Relaxed crystal structures

SrNb2O6 (Amm2), relaxed in r2SCAN:
{"group": "Amm2", "cell": {"a": 7.947, "b": 5.589, "c": 5.599}, "sites": [["Sr", "2a", 0, 0, 0], ["Nb", "4c", 0.2604, 0, 0.5071], ["O", "2a", 0, 0, 0.4797], ["O", "2b", 0.5, 0, 0.4799], ["O", "8f", 0.2331, 0.2497, 0.2329]]}

Sr3Ti4O11 (Cmmm), relaxed in r2SCAN:
{"group": "Cmmm", "cell": {"a": 3.918, "b": 27.89, "c": 3.868}, "sites": [["Sr", "2c", 0.5, 0, 0.5], ["Sr", "4j", 0, 0.3586, 0.5], ["Ti", "4i", 0, 0.07, 0], ["Ti", "4i", 0, 0.2096, 0], ["O", "2a", 0, 0, 0], ["O", "4i", 0, 0.1404, 0], ["O", "4i", 0, 0.4292, 0], ["O", "4j", 0, 0.0695, 0.5], ["O", "4i", 0, 0.2828, 0], ["O", "4j", 0, 0.2034, 0.5]]}

SrTa2O6 (P4/m), relaxed in r2SCAN:
{"group": "P4/m", "cell": {"a": 12.46, "c": 3.916}, "sites": [["Sr", "1a", 0, 0, 0], ["Sr", "4j", 0.1831, 0.6584, 0], ["Ta", "2f", 0, 0.5, 0.5], ["Ta", "4k", 0.0809, 0.2111, 0.5], ["Ta", "4k", 0.576, 0.2947, 0.5], ["O", "4k", 0.3413, 0.007, 0.5], ["O", "4k", 0.8424, 0.4928, 0.5], ["O", "4k", 0.1362, 0.0619, 0.5], ["O", "4k", 0.6454, 0.4333, 0.5], ["O", "4k", 0.271, 0.772, 0.5], ["O", "2e", 0, 0.5, 0], ["O", "4j", 0.0844, 0.2023, 0], ["O", "4j", 0.5882, 0.2872, 0]]}

SrTa2O6 (Pbcn), relaxed in r2SCAN:
{"group": "Pbcn", "cell": {"a": 15.46, "b": 5.92, "c": 5.288}, "sites": [["Sr", "4c", 0, 0.2266, 0.75], ["Ta", "8d", 0.1688, 0.3216, 0.3051], ["O", "8d", 0.0934, 0.1058, 0.3904], ["O", "8d", 0.1057, 0.4388, 0.0157], ["O", "8d", 0.2569, 0.1468, 0.1262]]}
